Relaxed surfaces of Zr5Ge4 (P41212)

Miller indices refer to the conventional cell with roughly a = 7.3 Å, c = 13.2 Å. A slab's termination, or an adsorbate's site, needn't be the most stable one. Unless it was free, the lattice is the bulk crystal's, which may come from another functional.

A (110) slab with CO added as an adsorbate (CGe32OZr40), relaxed in RPBE with the first 36 atoms held:
74
Lattice="10.3611 0 0 0 13.3141 0 0 0 23.7577" pbc="T T F"
Ge 9.104 4.25 6.161
Ge 4.624 4.475 6.153
Ge 5.737 8.839 6.153
Ge 1.258 9.064 6.161
Zr 0 6.657 6.324
Zr 1.775 3.901 6.634
Zr 6.933 6.217 6.619
Zr 3.428 7.098 6.619
Zr 8.586 9.413 6.634
Ge 6.946 0.791 6.766
Ge 3.415 12.523 6.766
Zr 4.418 1.77 7.081
Zr 5.943 11.544 7.081
Zr 9.532 1.747 7.237
Zr 0.829 11.567 7.237
Ge 1.775 1.083 7.615
Ge 8.586 12.231 7.615
Zr 6.965 3.335 7.94
Zr 3.396 9.979 7.94
Ge 1.724 5.742 8.544
Ge 8.637 7.572 8.544
Zr 4.398 4.997 8.884
Zr 9.557 4.957 8.909
Zr 5.963 8.317 8.884
Zr 0.804 8.357 8.909
Ge 6.925 5.714 9.49
Ge 3.437 7.6 9.49
Zr 0 0 9.719
Ge 4.866 2.262 9.699
Ge 5.495 11.052 9.699
Zr 6.945 0.34 9.751
Ge 8.918 2.389 9.777
Zr 1.779 2.967 9.817
Zr 8.582 10.347 9.817
Ge 1.443 10.925 9.777
Zr 3.416 12.974 9.751
Zr 6.969 3.689 11.431
Zr 3.412 9.626 11.428
Ge 3.74 4.252 11.479
Zr 1.766 6.309 11.493
Zr 5.183 6.659 11.524
Zr 8.599 7.005 11.504
Ge 0.316 8.92 11.548
Ge 6.602 9.058 11.471
Ge 10.062 4.391 11.56
Ge 1.743 0.942 11.787
Ge 8.611 12.385 11.773
Zr 5.969 11.636 12.347
Zr 4.369 1.667 12.361
Zr 9.582 1.673 12.371
Zr 0.772 11.648 12.363
Ge 6.911 0.927 12.735
Ge 3.437 12.354 12.673
Zr 8.562 9.979 13.29
Zr 1.807 3.304 13.362
Ge 6.977 5.581 13.64
Ge 3.382 7.735 13.609
Zr 4.359 5 13.981
Zr 5.994 8.403 14.008
Zr 9.615 4.894 14.171
Zr 0.734 8.381 14.162
Ge 1.769 5.845 14.502
Ge 8.568 7.464 14.499
Zr 6.979 2.78 14.637
Zr 3.305 10.571 14.729
Zr 8.621 12.872 14.663
Zr 1.794 0.34 14.753
Ge 4.135 2.549 15.013
Ge 6.507 10.922 15.043
Ge 9.811 2.179 15.102
Ge 0.372 11.037 15.052
Zr 5.085 13.268 15.074
C 3.226 12.214 15.967
O 3.242 0.073 16.545
